Relaxed point defects in CdO2 (Pa-3)

Each is one defect in a periodic cell, named by the atoms that it adds and removes. Nearby atoms may have rearranged, and its site needn't be the most stable one. Unless it was free, the lattice is the bulk crystal's, which may come from another functional.

One interstitial Cd atom (Cd33O64, charge -5, atomic moments summing to 0.7 μB), loosely relaxed in r2SCAN:
97
Lattice="10.6263 0 0 0 10.6263 0 0 0 10.6263" pbc="T T T"
Cd 0.087 0.124 0.012
Cd 7.636 2.609 0.025
Cd 2.747 8.063 0.052
Cd 8.071 8.05 0.079
Cd 10.413 5.473 0.153
Cd 5.58 10.378 0.162
O 9.829 2.276 0.344
O 3.228 5.122 0.254
Cd 3.456 1.46 0.354
O 5.015 7.411 0.425
O 10.288 7.676 0.489
O 8.572 10.18 0.508
O 5.472 1.921 0.642
O 8.289 4.953 0.599
O 3.465 9.922 0.779
O 0.983 4.296 1.48
O 2.345 2.009 2.349
O 5.781 4.905 2.277
O 2.21 7.505 2.292
O 7.53 7.644 2.292
O 0.442 10.134 2.27
O 7.63 2.255 2.379
Cd 0.039 2.732 2.545
O 5.897 10.109 2.491
Cd 2.529 5.257 2.569
Cd 5.277 7.951 2.632
Cd 8.068 0.068 2.714
Cd 5.386 2.623 2.67
Cd 8.035 5.382 2.778
Cd 10.591 7.88 2.778
Cd 2.706 10.398 2.783
O 4.783 5.742 3.028
O 10.286 0.484 3.1
O 3.166 3.025 3.075
O 4.953 0.362 3.234
O 8.523 3.122 3.198
O 10.087 5.851 3.247
O 3.109 8.216 3.243
O 8.365 8.487 3.194
O 0.437 3.073 4.826
O 2.14 5.745 4.816
O 2.257 0.374 4.939
O 7.556 0.396 4.924
O 5.733 3.067 4.884
O 5.728 8.388 4.886
O 7.455 5.714 4.991
O 0.424 8.417 4.98
Cd 2.671 2.658 5.202
Cd 5.214 5.323 5.179
Cd 7.974 2.667 5.317
Cd 10.516 5.307 5.288
Cd 0.013 10.618 5.321
Cd 2.618 7.941 5.405
Cd 7.95 7.896 5.377
Cd 5.33 10.62 5.405
O 10.215 2.185 5.676
O 3.02 4.898 5.675
O 8.432 10.126 5.73
O 4.871 2.229 5.776
O 4.847 7.557 5.755
O 10.18 7.579 5.85
O 8.302 4.872 5.886
O 3.09 10.179 5.868
O 2.229 2.316 7.333
O 5.595 5.024 7.294
O 7.437 2.041 7.359
O 0.447 10.09 7.498
O 0.367 4.871 7.552
O 7.541 7.406 7.589
O 2.172 7.602 7.571
O 5.735 10.114 7.56
Cd 0.045 2.473 7.918
Cd 2.595 5.386 7.872
Cd 7.94 10.57 7.943
Cd 5.261 2.677 8.035
Cd 5.316 7.931 7.971
Cd 2.627 0.101 8.102
Cd 10.563 7.919 8.058
O 8.466 2.777 8.157
Cd 7.787 5.017 8.184
O 10.121 0.275 8.311
O 3.02 3.184 8.257
O 4.765 5.803 8.251
O 10.102 5.709 8.43
O 8.35 8.356 8.414
O 3.071 8.472 8.39
O 4.904 0.383 8.492
O 6.368 3.784 9.44
O 1.701 1.203 9.77
O 10.247 3.278 9.953
O 2.257 5.961 10.088
O 7.682 0.29 10.185
O 5.858 8.256 10.165
O 0.492 8.499 10.191
Cd 1.839 3.393 10.328
O 7.675 5.958 10.309
Cd 5.426 5.241 10.586

One interstitial O atom (Cd32O65, charge -2), relaxed in r2SCAN:
97
Lattice="10.6263 0 0 0 10.6263 0 0 0 10.6263" pbc="T T T"
Cd 10.573 5.319 0.006
Cd 7.975 8.003 0.001
Cd 0.114 0.115 0.111
Cd 2.573 2.569 0.102
O 9.95 2.403 0.246
O 3.192 10.102 0.316
O 4.867 2.241 0.43
O 3.047 4.861 0.42
O 8.33 4.936 0.398
O 10.177 7.527 0.419
O 4.876 7.552 0.394
O 8.438 10.22 0.395
O 1.357 1.36 1.355
O 7.54 2.231 2.221
O 0.432 4.871 2.236
O 5.758 4.929 2.18
O 2.225 7.543 2.226
O 7.498 7.502 2.198
O 5.761 10.217 2.192
O 0.25 9.954 2.399
Cd 2.57 0.106 2.572
Cd 0.105 2.576 2.566
Cd 2.665 5.344 2.649
Cd 7.953 5.275 2.645
Cd 5.285 8.035 2.615
Cd 7.975 10.612 2.621
O 2.681 2.679 2.679
Cd 5.341 2.654 2.661
Cd 10.575 7.837 2.696
O 4.86 0.425 3.045
O 4.959 5.846 3.042
O 8.47 3.06 3.051
O 10.16 5.68 3.114
O 8.334 8.365 3.083
O 3.055 8.472 3.056
O 10.101 0.321 3.19
O 3.568 3.572 3.566
O 2.239 0.434 4.866
O 7.549 0.398 4.874
O 0.423 3.049 4.856
O 7.501 5.71 4.868
O 2.182 5.762 4.925
O 0.4 8.332 4.931
O 5.734 8.382 4.86
O 5.843 3.045 4.954
Cd 5.239 5.241 5.237
Cd 8.033 2.619 5.281
Cd 2.652 2.668 5.338
Cd 10.616 5.263 5.332
Cd 7.952 7.94 5.299
Cd 2.646 7.955 5.271
Cd 0.009 10.577 5.314
Cd 5.337 10.617 5.26
O 8.38 4.864 5.731
O 4.869 7.504 5.705
O 3.118 10.161 5.674
O 4.926 2.184 5.755
O 10.215 2.198 5.76
O 3.045 4.961 5.84
O 10.156 7.483 5.797
O 8.388 10.157 5.752
O 2.229 2.225 7.538
O 7.501 2.202 7.496
O 0.397 4.879 7.547
O 5.708 4.871 7.499
O 2.2 7.5 7.498
O 7.525 7.526 7.522
O 0.421 10.179 7.522
O 5.799 10.157 7.478
Cd 2.701 10.577 7.83
Cd 7.938 5.303 7.95
Cd 5.301 7.953 7.934
Cd 8.001 0.004 7.973
Cd 5.273 2.648 7.952
Cd 10.609 2.625 7.972
Cd 2.619 5.285 8.031
Cd 0.002 7.977 8.001
O 4.935 0.402 8.328
O 8.362 3.088 8.332
O 10.219 0.4 8.434
O 4.864 5.735 8.378
O 10.156 5.756 8.386
O 3.086 8.336 8.359
O 8.385 8.388 8.384
O 3.057 3.056 8.468
O 2.398 0.247 9.948
O 0.318 3.194 10.097
O 7.525 0.424 10.176
O 5.677 3.119 10.157
O 2.194 5.763 10.213
O 7.48 5.8 10.153
O 0.398 8.439 10.216
O 5.754 8.389 10.152
Cd 5.317 0.012 10.571
Cd 7.833 2.702 10.573
Cd 5.262 5.336 10.613
Cd 2.624 7.977 10.605

One interstitial O atom (Cd32O65, charge -4), loosely relaxed in r2SCAN:
97
Lattice="10.6263 0 0 0 10.6263 0 0 0 10.6263" pbc="T T T"
Cd 2.774 2.578 0.046
Cd 8.014 2.627 0.002
O 5.32 2.957 0.035
Cd 10.565 5.278 0.014
Cd 10.578 10.597 0.004
Cd 7.904 8.012 0.053
O 2.833 9.965 0.291
O 10.203 2.231 0.443
O 3.034 4.896 0.406
O 4.828 7.484 0.395
O 10.133 7.503 0.484
O 8.396 10.205 0.475
O 8.393 4.898 0.558
O 4.066 1.388 1.248
O 7.542 2.249 2.224
O 5.695 4.872 2.247
O 2.131 7.54 2.21
O 0.472 10.235 2.231
O 0.339 4.947 2.257
O 7.516 7.576 2.269
O 5.805 10.128 2.323
O 1.985 2.404 2.385
Cd 2.807 0.152 2.5
Cd 5.241 2.568 2.543
Cd 2.577 5.341 2.643
Cd 5.218 7.982 2.568
Cd 10.503 2.715 2.713
Cd 7.885 5.391 2.745
Cd 10.555 8.042 2.681
Cd 7.946 10.613 2.702
O 2.987 8.458 3.022
O 10.178 0.45 3.056
O 8.343 3.152 3.103
O 4.808 5.755 3.061
O 10.125 5.812 3.134
O 2.972 3.207 3.155
O 8.347 8.389 3.208
O 5.044 0.259 3.364
O 5.603 8.177 4.723
O 2.271 0.455 4.789
O 5.724 3.086 4.769
O 7.67 0.496 4.865
O 0.421 3.178 4.926
O 2.134 5.767 4.881
O 0.4 8.394 4.899
O 7.518 5.815 4.964
Cd 5.277 5.29 5.244
Cd 2.632 8.004 5.25
Cd 0.131 0.053 5.285
Cd 2.661 2.665 5.296
Cd 7.946 2.673 5.326
Cd 10.538 5.376 5.373
Cd 7.755 8.144 5.549
Cd 5.369 10.549 5.507
O 8.638 10.296 5.633
O 4.897 2.238 5.686
O 10.204 2.265 5.75
O 3.021 4.907 5.715
O 4.751 7.433 5.69
O 3.055 10.21 5.72
O 8.341 4.879 5.79
O 10.099 7.59 5.752
O 6.451 9.46 6.906
O 5.65 4.903 7.432
O 2.238 2.248 7.501
O 7.646 2.17 7.505
O 2.164 7.484 7.468
O 0.481 10.177 7.544
O 0.424 4.853 7.557
O 7.67 7.282 7.719
Cd 5.283 2.525 7.943
Cd 2.66 5.307 7.941
Cd 0.082 2.586 7.985
Cd 10.611 7.946 7.966
Cd 5.331 8.029 7.958
Cd 2.775 10.62 7.998
Cd 7.902 10.56 7.962
Cd 7.86 5.128 8.111
O 8.554 3.017 8.328
O 4.863 5.783 8.349
O 3.051 8.317 8.334
O 10.162 0.368 8.371
O 3.038 3.123 8.408
O 10.171 5.69 8.426
O 4.814 0.497 8.468
O 8.464 8.261 8.514
O 6.313 3.497 9.616
O 2.055 0.329 10.125
O 7.521 0.412 10.219
O 0.489 3.063 10.224
O 2.131 5.703 10.157
O 0.335 8.352 10.208
O 5.674 8.431 10.225
O 7.576 5.806 10.329
Cd 5.167 0.123 10.577
Cd 5.305 5.282 10.608
Cd 2.575 7.858 10.558

One interstitial O atom (Cd32O65, charge -1, atomic moments summing to 0.9 μB), loosely relaxed in r2SCAN:
97
Lattice="10.6263 0 0 0 10.6263 0 0 0 10.6263" pbc="T T T"
Cd 10.578 5.315 0.004
Cd 0.064 0.081 0.055
Cd 2.571 2.568 0.097
O 9.95 2.382 0.282
O 3.185 10.101 0.292
O 3.048 4.846 0.434
O 8.342 4.927 0.402
O 4.87 7.549 0.408
O 10.186 7.537 0.428
O 8.424 10.213 0.403
O 4.852 2.229 0.451
O 1.364 1.259 1.324
O 7.555 2.23 2.219
O 0.444 4.865 2.23
O 5.753 4.92 2.197
O 7.515 7.508 2.204
O 2.21 7.57 2.219
O 5.746 10.215 2.196
O 0.25 10.028 2.393
Cd 2.613 0.061 2.58
Cd 0.096 2.576 2.553
O 2.597 2.615 2.631
Cd 7.963 5.278 2.647
Cd 5.298 8.017 2.628
Cd 7.953 10.614 2.629
Cd 5.369 2.659 2.67
Cd 2.66 5.389 2.651
Cd 10.574 7.867 2.69
O 4.86 0.435 3.049
O 8.475 3.061 3.053
O 10.179 5.689 3.098
O 4.939 5.821 3.062
O 8.351 8.375 3.081
O 3.059 8.468 3.057
O 10.089 0.349 3.197
O 3.467 3.492 3.457
O 0.433 3.051 4.845
O 2.233 0.447 4.851
O 7.546 0.412 4.877
O 5.815 3.065 4.938
O 7.52 5.722 4.867
O 2.195 5.759 4.918
O 0.408 8.353 4.911
O 5.736 8.39 4.864
Cd 8.023 2.634 5.283
Cd 5.272 5.275 5.267
Cd 10.617 5.267 5.324
Cd 2.649 7.961 5.279
Cd 7.956 7.951 5.304
Cd 0.005 10.593 5.335
Cd 5.335 10.623 5.268
Cd 2.651 2.67 5.364
O 4.907 2.204 5.747
O 8.388 4.871 5.734
O 4.869 7.523 5.716
O 3.108 10.177 5.661
O 8.388 10.168 5.748
O 10.219 2.212 5.752
O 3.059 4.937 5.808
O 10.171 7.497 5.775
O 7.506 2.209 7.5
O 0.408 4.875 7.545
O 5.713 4.873 7.518
O 2.207 7.503 7.504
O 7.53 7.53 7.525
O 0.434 10.18 7.532
O 5.786 10.166 7.488
O 2.224 2.22 7.56
Cd 2.706 10.581 7.823
Cd 5.306 7.958 7.946
Cd 7.994 0.002 7.965
Cd 10.603 2.639 7.974
Cd 5.279 2.651 7.953
Cd 2.63 5.285 8.015
Cd 7.947 5.308 7.952
Cd 10.625 7.968 7.989
O 4.924 0.41 8.337
O 8.362 3.089 8.347
O 10.218 0.408 8.42
O 4.863 5.74 8.388
O 10.169 5.748 8.39
O 3.078 8.354 8.359
O 8.39 8.392 8.386
O 3.058 3.057 8.474
O 2.425 0.279 9.96
O 0.336 3.146 10.143
O 7.534 0.428 10.175
O 5.66 3.104 10.176
O 2.197 5.735 10.215
O 7.487 5.79 10.162
O 0.408 8.433 10.212
O 5.748 8.385 10.166
Cd 5.334 0.006 10.574
Cd 7.83 2.705 10.575
Cd 5.266 5.332 10.621
Cd 2.63 7.949 10.594
Cd 7.972 7.991 10.622

One interstitial O atom (Cd32O65, charge -3, atomic moments summing to 0.9 μB), loosely relaxed in r2SCAN:
97
Lattice="10.6263 0 0 0 10.6263 0 0 0 10.6263" pbc="T T T"
Cd 2.72 2.621 0.019
Cd 8.124 2.585 0.049
Cd 10.555 5.28 0.025
Cd 5.245 5.491 0.014
Cd 7.911 7.944 0.044
Cd 10.59 10.577 0.011
O 5.188 3.305 0.087
O 2.889 10.051 0.313
O 2.995 4.934 0.449
O 4.786 7.607 0.43
O 10.276 2.213 0.465
O 8.352 4.846 0.534
O 10.138 7.493 0.49
O 8.428 10.137 0.481
O 4.246 1.515 1.068
O 7.54 2.24 2.235
O 2.138 7.564 2.216
O 0.5 10.23 2.231
O 2.057 2.365 2.338
O 0.346 4.928 2.259
O 5.671 4.923 2.253
O 7.503 7.548 2.26
O 5.793 10.148 2.278
Cd 2.852 0.184 2.469
Cd 5.276 2.619 2.597
Cd 5.223 7.999 2.615
Cd 10.542 2.696 2.726
Cd 2.578 5.362 2.677
Cd 7.881 5.367 2.75
Cd 10.555 8.044 2.689
Cd 7.953 10.595 2.686
O 10.189 0.448 3.035
O 2.987 8.486 3.03
O 8.357 3.142 3.099
O 3.015 3.192 3.118
O 4.805 5.775 3.116
O 10.124 5.798 3.123
O 8.336 8.367 3.193
O 5.012 0.291 3.294
O 2.277 0.464 4.76
O 7.666 0.495 4.843
O 5.747 3.112 4.784
O 5.598 8.188 4.759
O 0.424 3.182 4.918
O 2.147 5.764 4.904
O 0.4 8.388 4.903
O 7.509 5.806 4.973
Cd 0.138 0.049 5.26
Cd 2.648 2.668 5.285
Cd 7.965 2.651 5.33
Cd 5.287 5.296 5.321
Cd 2.634 8.012 5.256
Cd 10.545 5.38 5.369
Cd 7.768 8.15 5.549
Cd 5.365 10.539 5.473
O 4.886 2.223 5.621
O 8.645 10.308 5.612
O 10.216 2.262 5.745
O 3.031 4.897 5.734
O 4.748 7.435 5.716
O 3.056 10.225 5.701
O 8.35 4.865 5.775
O 10.095 7.586 5.75
O 6.477 9.487 6.892
O 7.601 2.182 7.53
O 2.217 2.262 7.498
O 5.657 4.821 7.544
O 2.166 7.489 7.483
O 0.469 10.176 7.538
O 0.418 4.85 7.56
O 7.644 7.281 7.716
Cd 5.213 2.472 7.836
Cd 5.32 8.067 7.947
Cd 0.047 2.597 7.974
Cd 2.654 5.317 7.956
Cd 10.602 7.943 7.957
Cd 2.716 10.619 7.986
Cd 7.938 10.555 7.953
Cd 7.899 5.14 8.058
O 4.766 0.44 8.393
O 10.173 0.378 8.379
O 8.498 3.014 8.387
O 3.034 3.127 8.399
O 10.175 5.692 8.433
O 4.873 5.773 8.389
O 3.044 8.321 8.359
O 8.455 8.237 8.52
O 6.147 2.858 9.799
O 2.076 0.381 10.154
O 7.587 0.374 10.224
O 0.484 3.079 10.208
O 2.125 5.737 10.171
O 0.322 8.344 10.202
O 5.699 8.431 10.212
O 7.498 5.698 10.283
Cd 5.257 0.069 10.469
Cd 2.54 7.918 10.582

Cd in place of one O atom (Cd33O63, charge +2), relaxed in r2SCAN:
96
Lattice="10.6263 0 0 0 10.6263 0 0 0 10.6263" pbc="T T T"
Cd 7.973 2.678 0.02
Cd 2.691 7.968 0.011
Cd 5.353 10.623 0.024
O 4.868 2.225 0.378
O 3.101 4.919 0.394
O 4.902 7.564 0.443
O 8.45 4.867 0.461
O 10.226 7.584 0.468
O 8.403 10.205 0.474
O 10.412 2.23 0.578
O 3.092 10.247 0.568
Cd 1.741 1.747 1.746
O 7.428 2.2 2.191
O 5.723 4.847 2.188
O 0.378 4.867 2.226
O 2.191 7.428 2.199
O 7.61 7.6 2.221
O 5.762 10.141 2.237
O 0.578 10.414 2.229
Cd 7.968 0.012 2.691
Cd 5.183 2.657 2.65
Cd 2.65 5.185 2.657
Cd 7.898 5.395 2.656
Cd 5.402 7.89 2.665
Cd 0.021 7.972 2.678
O 2.938 2.939 2.939
Cd 10.18 2.907 2.879
Cd 2.879 10.182 2.905
O 4.919 0.394 3.099
O 10.247 0.57 3.092
O 4.862 5.703 3.057
O 10.148 5.735 3.094
O 3.151 8.063 3.146
O 8.461 8.442 3.108
O 8.06 3.148 3.151
O 2.189 5.723 4.847
O 2.225 0.378 4.866
O 7.563 0.444 4.902
O 0.395 3.1 4.919
O 5.703 3.057 4.861
O 7.526 5.767 4.898
O 0.463 8.449 4.866
O 5.734 8.394 4.884
Cd 2.657 2.651 5.182
Cd 5.296 5.295 5.295
Cd 10.613 5.355 5.345
Cd 7.971 7.977 5.332
Cd 10.624 0.025 5.353
Cd 7.891 2.666 5.403
Cd 2.657 7.898 5.393
Cd 5.346 10.611 5.354
O 4.847 2.189 5.723
O 3.059 4.861 5.702
O 8.396 4.885 5.733
O 10.222 7.589 5.729
O 3.095 10.148 5.733
O 10.141 2.237 5.762
O 4.898 7.527 5.767
O 8.413 10.195 5.763
O 2.201 2.191 7.427
O 5.768 4.898 7.526
O 7.601 2.22 7.609
O 0.444 4.902 7.563
O 2.221 7.609 7.599
O 7.562 7.562 7.561
O 0.469 10.226 7.584
O 5.729 10.222 7.588
Cd 5.395 2.657 7.897
Cd 2.666 5.402 7.89
Cd 2.679 0.021 7.972
Cd 0.013 2.691 7.967
Cd 7.978 5.332 7.97
Cd 5.332 7.97 7.977
Cd 10.62 7.986 7.969
Cd 7.969 10.62 7.985
O 3.147 3.151 8.062
O 4.868 0.462 8.449
O 10.206 0.475 8.402
O 4.885 5.733 8.394
O 10.196 5.764 8.412
O 8.423 8.424 8.423
O 3.109 8.462 8.44
O 8.441 3.109 8.461
O 5.735 3.094 10.147
O 2.237 5.761 10.141
O 7.583 0.468 10.225
Cd 2.907 2.879 10.181
O 0.57 3.091 10.247
O 7.588 5.729 10.222
O 0.475 8.402 10.205
O 5.765 8.412 10.195
O 2.228 0.58 10.416
Cd 5.355 5.346 10.611
Cd 0.025 5.353 10.624
Cd 7.986 7.969 10.62
Cd 10.553 10.553 10.553

Cd in place of one O atom (Cd33O63, charge -2), loosely relaxed in r2SCAN:
96
Lattice="10.6263 0 0 0 10.6263 0 0 0 10.6263" pbc="T T T"
Cd 10.615 0.018 0.007
Cd 2.636 8.082 0.1
O 10.056 2.176 0.335
O 3.226 5.036 0.29
O 8.389 4.888 0.433
O 10.222 7.515 0.393
O 4.86 7.645 0.42
O 8.34 10.224 0.403
O 4.775 2.289 0.475
Cd 0.088 5.178 0.524
O 2.962 10.563 0.622
O 1.459 3.51 1.653
Cd 2.828 1.727 2.144
O 7.571 2.184 2.211
O 5.927 5.008 2.183
O 2.231 7.348 2.206
O 7.554 7.536 2.195
O 0.339 10.045 2.203
O 5.606 10.199 2.206
Cd 2.672 5.128 2.641
Cd 7.818 10.564 2.639
Cd 8.142 5.345 2.707
Cd 10.572 7.832 2.673
Cd 5.378 7.959 2.655
Cd 10.584 2.469 2.791
Cd 5.565 2.806 2.755
O 10.323 5.645 2.846
O 9.986 0.239 2.979
O 4.989 5.797 3.03
O 4.742 0.428 3.08
O 8.415 3.037 3.099
O 3.152 8.047 3.139
O 8.363 8.405 3.096
O 3.628 3.31 3.411
Cd 2.493 10 3.536
O 1.619 1.221 3.977
O 7.464 0.417 4.884
O 2.235 5.765 4.893
O 7.494 5.762 4.891
O 0.478 8.448 4.883
O 5.754 8.394 4.895
O 0.28 3.259 4.961
O 5.852 3.071 5.063
Cd 10.586 5.44 5.12
Cd 0.041 0.09 5.227
Cd 5.24 5.238 5.244
Cd 2.638 2.707 5.271
Cd 7.965 7.989 5.325
Cd 7.999 2.65 5.358
Cd 5.22 10.611 5.382
Cd 2.721 7.847 5.538
O 8.401 4.926 5.735
O 10.208 7.611 5.749
O 3.118 9.999 5.744
O 8.402 10.227 5.718
O 4.915 2.207 5.828
O 10.144 2.264 5.765
O 3.048 4.948 5.844
O 4.99 7.463 5.774
O 2.188 2.243 7.46
O 5.751 4.931 7.537
O 0.393 4.977 7.48
O 7.539 7.576 7.549
O 0.392 10.207 7.47
O 7.481 2.221 7.553
O 5.757 10.219 7.604
O 2.22 7.596 7.731
Cd 2.647 10.625 7.826
Cd 10.564 2.741 7.887
Cd 7.98 0.031 7.963
Cd 5.305 2.707 8.004
Cd 8.022 5.348 7.96
Cd 2.582 5.378 8.032
Cd 5.309 8.001 7.982
Cd 10.6 7.959 8.007
O 3.065 3.136 8.269
O 4.847 0.456 8.413
O 10.196 0.451 8.367
O 8.334 3.111 8.386
O 4.866 5.785 8.388
O 8.394 8.446 8.407
O 10.212 5.762 8.471
O 3.108 8.471 8.544
O 0.114 3.131 10.042
O 2.182 0.593 10.131
O 7.453 0.447 10.181
O 5.661 3.132 10.229
O 2.157 5.829 10.232
O 7.583 5.781 10.176
O 0.443 8.438 10.204
O 5.752 8.495 10.2
Cd 2.409 2.948 10.355
Cd 5.21 0.074 10.62
Cd 7.898 2.686 10.591
Cd 5.393 5.412 10.621
Cd 8.004 7.989 10.62

Cd in place of one O atom (Cd33O63, charge -4), loosely relaxed in r2SCAN:
96
Lattice="10.6263 0 0 0 10.6263 0 0 0 10.6263" pbc="T T T"
Cd 5.392 5.36 0.008
Cd 7.993 8.04 0.033
Cd 5.034 0 0.13
O 3.202 5.049 0.228
Cd 2.641 8.204 0.23
O 10.008 2.232 0.272
O 8.345 4.899 0.434
O 10.198 7.538 0.413
O 4.903 7.551 0.426
O 8.413 10.261 0.351
O 4.838 2.276 0.451
Cd 0.049 5.255 0.549
O 3.236 10.035 1.295
O 1.312 3.664 1.586
Cd 2.653 1.515 1.753
O 0.279 10.07 2.141
O 7.592 2.216 2.207
O 5.92 4.943 2.207
O 7.523 7.551 2.229
O 2.237 7.268 2.322
O 5.796 10.152 2.33
Cd 2.687 5.058 2.623
Cd 5.314 7.95 2.648
Cd 7.893 10.584 2.621
Cd 5.513 2.709 2.707
Cd 8.099 5.354 2.72
Cd 10.616 7.893 2.692
Cd 10.614 2.468 2.757
O 10.245 5.738 2.901
O 9.992 0.273 2.976
O 4.97 5.737 3.041
O 3.492 3.075 3.103
O 8.439 3.06 3.096
O 8.364 8.388 3.13
O 5.031 0.438 3.228
O 3.158 7.87 3.321
Cd 2.86 10.031 3.502
O 1.642 1.131 3.864
O 7.514 0.396 4.931
O 0.287 3.249 4.916
O 2.24 5.74 4.889
O 7.489 5.779 4.928
O 0.462 8.43 4.924
O 5.724 8.371 4.928
O 5.828 3.108 5.005
Cd 2.667 2.65 5.093
Cd 10.59 5.433 5.113
Cd 0.176 0.087 5.193
Cd 7.991 2.637 5.32
Cd 5.245 5.28 5.28
Cd 7.959 8.02 5.346
Cd 5.271 10.604 5.476
Cd 2.67 7.892 5.575
O 10.155 2.255 5.728
O 4.908 2.235 5.783
O 3.053 4.885 5.805
O 8.391 4.914 5.75
O 4.951 7.472 5.835
O 10.193 7.595 5.787
O 3.127 10.059 5.817
O 8.485 10.229 5.753
O 2.21 2.351 7.292
O 0.377 10.203 7.443
O 7.44 2.217 7.501
O 5.764 4.919 7.548
O 0.393 4.979 7.473
O 7.508 7.566 7.56
O 5.772 10.201 7.66
O 2.208 7.629 7.751
Cd 2.61 0.116 7.943
Cd 10.609 2.692 7.857
Cd 7.973 0.032 7.999
Cd 5.265 2.68 7.984
Cd 8.027 5.331 7.981
Cd 2.58 5.427 7.997
Cd 5.274 8 8.049
Cd 10.585 7.988 8.033
O 3.072 3.222 8.138
O 10.152 0.447 8.308
O 8.331 3.072 8.336
O 4.869 5.772 8.388
O 10.201 5.782 8.439
O 8.367 8.429 8.421
O 4.88 0.44 8.486
O 3.081 8.508 8.579
O 2.079 0.961 9.955
O 10.562 3.266 9.976
O 7.383 0.411 10.211
Cd 2.259 3.092 10.235
O 5.681 3.124 10.173
O 7.565 5.815 10.177
O 2.181 5.948 10.221
O 0.428 8.44 10.211
O 5.755 8.468 10.239
Cd 0.146 0.1 10.56
Cd 7.873 2.66 10.566

Cd in place of one O atom (Cd33O63, charge +1, atomic moments summing to 0.7 μB), loosely relaxed in r2SCAN:
96
Lattice="10.6263 0 0 0 10.6263 0 0 0 10.6263" pbc="T T T"
Cd 5.352 0.006 0.015
Cd 7.99 2.675 0.018
Cd 0.017 5.351 0.007
Cd 2.681 7.966 0.012
O 4.892 2.246 0.367
O 3.093 4.924 0.382
O 4.902 7.563 0.435
O 10.318 2.257 0.503
O 8.434 4.885 0.454
O 10.217 7.578 0.462
O 3.113 10.205 0.503
O 8.411 10.208 0.461
Cd 1.775 1.784 1.785
O 7.43 2.211 2.201
O 0.367 4.889 2.245
O 5.737 4.867 2.191
O 2.202 7.427 2.21
O 7.597 7.591 2.216
O 5.771 10.136 2.226
O 0.502 10.314 2.256
Cd 7.964 0.012 2.68
Cd 5.207 2.665 2.659
Cd 2.659 5.207 2.665
Cd 7.906 5.388 2.66
Cd 5.392 7.903 2.661
Cd 0.019 7.989 2.674
Cd 10.218 2.863 2.844
Cd 2.845 10.212 2.864
O 3.039 3.04 3.038
O 4.924 0.382 3.092
O 10.202 0.503 3.112
O 8.102 3.145 3.147
O 4.88 5.728 3.058
O 10.139 5.766 3.109
O 3.146 8.103 3.143
O 8.44 8.432 3.11
O 2.244 0.367 4.89
O 7.562 0.435 4.903
O 0.383 3.092 4.925
O 5.728 3.058 4.879
O 2.191 5.737 4.867
O 7.521 5.762 4.901
O 0.456 8.431 4.885
O 5.737 8.394 4.884
Cd 2.666 2.658 5.204
Cd 5.288 5.288 5.287
Cd 10.615 5.349 5.343
Cd 7.97 7.973 5.332
Cd 5.343 10.615 5.347
Cd 0.007 0.015 5.351
Cd 7.902 2.662 5.392
Cd 2.661 7.907 5.385
O 4.867 2.192 5.737
O 3.059 4.88 5.726
O 8.394 4.885 5.736
O 10.213 7.575 5.748
O 10.135 2.226 5.771
O 4.901 7.523 5.762
O 3.11 10.139 5.765
O 8.416 10.19 5.762
O 2.213 2.202 7.426
O 5.763 4.901 7.521
O 7.592 2.216 7.597
O 0.435 4.903 7.562
O 2.218 7.595 7.59
O 7.556 7.556 7.556
O 0.462 10.217 7.577
O 5.749 10.214 7.574
Cd 5.387 2.661 7.906
Cd 2.662 5.391 7.902
Cd 2.675 0.02 7.988
Cd 0.013 2.681 7.965
Cd 7.974 5.333 7.971
Cd 5.332 7.972 7.973
Cd 10.619 7.987 7.979
Cd 7.98 10.617 7.986
O 3.144 3.147 8.102
O 4.886 0.456 8.432
O 10.209 0.461 8.411
O 8.432 3.111 8.44
O 4.885 5.738 8.393
O 10.191 5.764 8.415
O 3.108 8.443 8.432
O 8.417 8.418 8.417
O 5.767 3.109 10.138
O 2.227 5.772 10.137
O 7.578 0.463 10.217
Cd 2.866 2.845 10.211
O 0.507 3.112 10.201
O 7.574 5.748 10.215
O 0.461 8.41 10.207
O 5.764 8.415 10.189
O 2.256 0.506 10.318
Cd 5.348 5.344 10.615
Cd 7.986 7.98 10.617
Cd 10.589 10.589 10.59
